Relaxed structures: C2/m Al2O3(100) on I-42d CuGaTe2(103)

4 cells of Al2O3(100) on 1 of CuGaTe2(103), with [010] along [010]; the film is strained by +3.4% and −3.6% in the plane and +0.6% along its normal. The learned potential PET-MAD placed the film on the substrate, for up to three pairs of terminations. DFT then relaxed up to 6 Å on each side of the interface, with the rest of the substrate held and the rest of the film rigid, and the same atoms of each slab alone.

The strained slab of C2/m Al2O3(100) alone (64 Al and 96 O atoms), relaxed in r2SCAN+rVV10:
160
Lattice="6.003 0 0 -3.0015 10.8125 0 0 0 34.56" pbc="T T F"
O 2.809 0.371 6.717
O 5.81 0.371 6.717
O -0.193 2.747 6.743
O 2.809 2.747 6.743
O -0.193 5.778 6.716
O 2.809 5.777 6.717
O -0.193 8.153 6.742
O 2.809 8.153 6.743
Al 1.308 1.555 6.954
Al 4.309 1.555 6.954
Al -1.694 6.961 6.954
Al 1.308 6.962 6.954
Al -0.193 4.269 7.621
Al 2.809 4.268 7.621
Al -0.193 9.675 7.621
Al 2.809 9.675 7.621
O 1.308 4.29 8.596
O 4.31 4.29 8.596
O -1.693 9.697 8.596
O 1.308 9.697 8.596
O 1.308 1.536 8.771
O 4.309 1.536 8.771
O -1.694 6.942 8.772
O 1.308 6.942 8.772
Al -0.193 1.567 9.691
Al 2.809 1.567 9.691
Al -0.193 6.973 9.691
Al 2.809 6.973 9.691
O -0.193 3.074 10.526
O 2.809 3.073 10.526
Al 1.308 4.186 10.492
Al 4.309 4.186 10.492
O -0.193 8.48 10.526
O 2.809 8.48 10.527
Al -1.694 9.592 10.492
Al 1.308 9.592 10.492
O 2.809 0.11 10.675
O 5.81 0.11 10.675
O -0.193 5.516 10.675
O 2.809 5.516 10.675
O 1.308 4.364 12.413
O 4.309 4.364 12.413
O -1.694 9.77 12.413
O 1.308 9.77 12.413
Al 2.808 0.299 12.581
Al 5.81 0.299 12.581
O 1.308 1.418 12.586
O 4.309 1.418 12.586
Al -0.193 5.705 12.581
Al 2.809 5.705 12.581
O -1.694 6.824 12.586
O 1.308 6.824 12.586
Al 1.307 2.924 13.442
Al 4.309 2.924 13.442
Al -1.695 8.33 13.442
Al 1.307 8.33 13.442
O 2.809 0.151 14.445
O 5.81 0.151 14.445
O -0.194 2.968 14.38
O 2.808 2.968 14.38
O -0.193 5.558 14.445
O 2.809 5.558 14.445
O -0.194 8.374 14.38
O 2.808 8.374 14.38
Al 1.308 0.194 15.384
Al 4.309 0.194 15.384
Al 1.308 5.6 15.384
Al 4.309 5.6 15.384
O 1.307 1.701 16.239
O 4.309 1.701 16.239
Al -0.194 2.819 16.245
Al 2.807 2.819 16.245
O -1.695 7.107 16.239
O 1.307 7.107 16.239
Al -0.194 8.225 16.245
Al 2.807 8.225 16.245
O 1.308 4.159 16.412
O 4.309 4.159 16.412
O -1.694 9.565 16.412
O 1.308 9.565 16.412
O -0.193 2.99 18.148
O 2.808 2.99 18.148
O -0.193 8.397 18.148
O 2.808 8.397 18.148
O 2.809 0.045 18.321
O 5.81 0.045 18.321
Al 1.308 4.332 18.316
Al 4.309 4.332 18.316
O -0.193 5.451 18.321
O 2.809 5.451 18.321
Al -1.694 9.738 18.316
Al 1.308 9.738 18.316
Al -0.194 1.55 19.177
Al 2.808 1.55 19.177
Al -0.194 6.957 19.177
Al 2.808 6.957 19.177
O 1.307 1.595 20.116
O 4.308 1.595 20.116
O -1.695 7.001 20.116
O 1.307 7.001 20.116
O 1.308 4.184 20.18
O 4.31 4.184 20.18
O -1.694 9.591 20.18
O 1.308 9.591 20.18
Al -0.193 4.227 21.12
Al 2.809 4.227 21.12
Al -0.193 9.633 21.12
Al 2.809 9.633 21.12
O 2.808 0.327 21.974
O 5.809 0.327 21.974
Al 1.306 1.445 21.98
Al 4.308 1.445 21.98
O -0.194 5.733 21.974
O 2.808 5.733 21.974
Al -1.695 6.852 21.98
Al 1.306 6.852 21.98
O -0.193 2.785 22.147
O 2.809 2.785 22.147
O -0.193 8.192 22.147
O 2.809 8.192 22.147
O 1.307 1.633 23.878
O 4.308 1.633 23.878
O -1.695 7.039 23.878
O 1.307 7.039 23.878
O 1.307 4.075 24.023
O 4.309 4.075 24.023
O -1.694 9.481 24.023
O 1.308 9.481 24.023
Al -0.193 2.962 24.07
Al 2.808 2.962 24.07
Al -0.193 8.369 24.07
Al 2.808 8.369 24.07
Al 1.307 0.175 24.862
Al 4.309 0.175 24.862
Al 1.307 5.582 24.862
Al 4.309 5.582 24.862
O 2.808 0.207 25.781
O 5.81 0.207 25.781
O -0.194 5.613 25.781
O 2.808 5.613 25.781
O -0.193 2.858 25.962
O 2.809 2.858 25.962
O -0.193 8.265 25.962
O 2.809 8.265 25.962
Al 1.308 2.881 26.94
Al 4.309 2.881 26.94
Al -1.694 8.287 26.94
Al 1.308 8.287 26.94
Al 2.808 0.187 27.601
Al 5.809 0.187 27.601
Al -0.194 5.594 27.601
Al 2.808 5.594 27.601
O 1.306 1.368 27.842
O 4.308 1.368 27.842
O 1.307 4.405 27.817
O 4.309 4.405 27.817
O -1.695 6.774 27.842
O 1.306 6.774 27.842
O -1.694 9.811 27.817
O 1.307 9.811 27.817

The interface (64 Al, 14 Cu, 14 Ga, 96 O and 28 Te atoms), relaxed in r2SCAN+rVV10:
216
Lattice="6.003 0 0 -3.0015 10.8125 0 0 0 60.48" pbc="T T F"
Te 1.122 4.409 7.015
Te 1.323 0.421 7.797
Cu 2.823 5.943 7.762
Cu 2.476 2.634 8.229
Ga -0.434 9.448 9.015
Te -1.478 7.041 9.109
Ga 0.08 4.872 9.334
Te 4.49 2.782 9.759
Cu 0.183 0.795 10.08
Te 1.598 9.581 10.637
Cu 2.935 7.433 11.096
Te 1.489 5.373 11.517
Ga 3.028 3.264 11.883
Te 1.432 1.206 12.308
Ga 0 9.941 12.723
Te -1.501 7.805 13.101
Cu 0 5.784 13.554
Te 4.571 3.706 13.97
Cu 0 1.628 14.385
Te 1.501 10.42 14.839
Ga 3.002 8.284 15.216
Te 1.432 6.206 15.631
Ga 3.002 4.128 16.047
Te 1.501 1.992 16.424
Cu 0 10.784 16.877
Te -1.432 8.705 17.293
Cu 0 6.627 17.708
Te 4.502 4.606 18.162
Ga 0 2.471 18.539
Te 4.433 0.393 18.954
Ga 3.002 9.127 19.37
Te 1.501 6.991 19.747
Cu 3.002 4.97 20.201
Te 1.57 2.892 20.616
Cu 3.002 0.814 21.031
Te -1.501 9.606 21.485
Ga 0 7.47 21.862
Te 4.433 5.392 22.278
Ga 0 3.314 22.693
Te 4.502 1.178 23.07
Cu 3.002 9.97 23.524
Te 1.57 7.891 23.939
Cu 3.015 5.818 24.364
Te 1.526 3.787 24.819
Ga 3.032 1.651 25.197
Te -1.601 10.408 25.581
Ga 0.028 8.406 26.053
Te -1.367 6.141 26.326
Cu 0.137 4.151 26.963
Te 4.643 2.082 27.26
Cu 2.929 10.698 27.7
Ga 2.667 6.559 27.922
Te 1.358 8.756 28.309
Ga 2.594 2.3 28.868
Te 1.456 4.62 29.141
Te 1.67 0.107 29.545
O 3.091 4.322 32.339
O 3.086 6.704 32.347
O 3.062 9.724 32.34
O 0.055 1.308 32.398
O 3.112 1.317 32.376
O 0.076 4.323 32.352
O 0.082 6.705 32.355
O 0.104 9.732 32.354
Al 1.578 0.115 32.498
Al 4.586 0.107 32.589
Al -1.417 5.514 32.587
Al 1.582 5.512 32.572
Al 3.083 8.224 33.248
Al 0.078 2.819 33.274
Al 3.09 2.822 33.269
Al 0.086 8.226 33.251
O 1.586 2.853 34.23
O 4.583 2.858 34.245
O -1.418 8.239 34.218
O 1.586 8.232 34.225
O 1.585 0.087 34.356
O 4.585 0.083 34.404
O -1.418 5.5 34.399
O 1.587 5.496 34.391
Al 0.095 0.117 35.298
Al 3.074 0.116 35.299
Al 0.086 5.525 35.32
Al 3.084 5.526 35.323
O 0.089 1.621 36.146
O 3.082 1.619 36.149
Al 1.586 2.736 36.123
Al 4.586 2.73 36.126
Al -1.416 8.147 36.118
Al 1.586 8.147 36.119
O 0.085 7.032 36.154
O 3.086 7.032 36.157
O 0.087 4.069 36.304
O 3.084 4.068 36.305
O 0.079 9.475 36.296
O 3.091 9.476 36.296
O 1.585 2.918 38.039
O 4.587 2.918 38.039
O -1.416 8.325 38.039
O 1.585 8.325 38.039
Al 0.085 4.26 38.207
Al 3.086 4.26 38.207
O -1.416 5.379 38.213
O 1.585 5.379 38.213
Al 0.085 9.666 38.207
Al 3.086 9.666 38.207
O -1.416 10.785 38.213
O 1.585 10.785 38.213
Al 1.585 1.478 39.068
Al 4.586 1.478 39.068
Al -1.417 6.884 39.068
Al 1.585 6.884 39.068
O 0.084 1.523 40.007
O 3.085 1.523 40.007
O 0.084 6.929 40.007
O 3.085 6.929 40.007
O 0.085 4.112 40.071
O 3.086 4.112 40.071
O 0.085 9.518 40.071
O 3.086 9.518 40.071
Al 1.586 4.155 41.011
Al 4.587 4.155 41.011
Al -1.416 9.561 41.011
Al 1.586 9.561 41.011
O 1.585 0.255 41.866
O 4.586 0.255 41.866
Al 0.083 1.373 41.871
Al 3.085 1.373 41.871
O -1.417 5.661 41.866
O 1.585 5.661 41.866
Al 0.083 6.78 41.871
Al 3.085 6.78 41.871
O 1.585 2.713 42.038
O 4.587 2.713 42.038
O -1.416 8.12 42.038
O 1.585 8.12 42.038
O 0.084 1.545 43.775
O 3.086 1.545 43.775
O 0.084 6.951 43.775
O 3.086 6.951 43.775
Al 1.585 2.886 43.942
Al 4.587 2.886 43.942
O 0.085 4.005 43.948
O 3.086 4.005 43.948
Al -1.416 8.292 43.942
Al 1.585 8.292 43.942
O 0.085 9.412 43.948
O 3.086 9.412 43.948
Al 0.084 0.105 44.804
Al 3.085 0.105 44.804
Al 0.084 5.511 44.804
Al 3.085 5.511 44.804
O 1.584 0.149 45.742
O 4.586 0.149 45.742
O -1.417 5.556 45.742
O 1.584 5.556 45.742
O 1.586 2.739 45.807
O 4.587 2.739 45.807
O -1.416 8.145 45.807
O 1.586 8.145 45.807
Al 0.085 2.781 46.746
Al 3.086 2.781 46.746
Al 0.085 8.188 46.746
Al 3.086 8.188 46.746
Al 1.584 0 47.607
Al 4.586 0 47.607
O 0.084 4.288 47.601
O 3.085 4.288 47.601
Al -1.418 5.406 47.607
Al 1.584 5.406 47.607
O 0.084 9.694 47.601
O 3.085 9.694 47.601
O 0.085 1.34 47.774
O 3.086 1.34 47.774
O 0.085 6.746 47.774
O 3.086 6.746 47.774
O 1.585 0.187 49.505
O 4.586 0.187 49.505
O -1.417 5.594 49.505
O 1.585 5.594 49.505
O 1.585 2.63 49.649
O 4.587 2.63 49.649
O -1.417 8.036 49.649
O 1.585 8.036 49.649
Al 0.084 1.517 49.697
Al 3.086 1.517 49.697
Al 0.084 6.923 49.697
Al 3.086 6.923 49.697
Al 1.585 4.136 50.488
Al 4.586 4.136 50.488
Al -1.417 9.542 50.488
Al 1.585 9.542 50.488
O 0.084 4.168 51.408
O 3.086 4.168 51.408
O 0.084 9.574 51.408
O 3.086 9.574 51.408
O 0.085 1.413 51.588
O 3.086 1.413 51.588
O 0.085 6.819 51.588
O 3.086 6.819 51.588
Al 1.586 1.435 52.567
Al 4.587 1.435 52.567
Al -1.416 6.841 52.567
Al 1.586 6.841 52.567
Al 0.084 4.148 53.227
Al 3.086 4.148 53.227
Al 0.084 9.554 53.227
Al 3.086 9.554 53.227
O 1.585 2.959 53.444
O 4.586 2.959 53.444
O -1.417 8.366 53.444
O 1.585 8.366 53.444
O -1.418 5.329 53.469
O 1.584 5.329 53.469
O -1.418 10.735 53.469
O 1.584 10.735 53.469
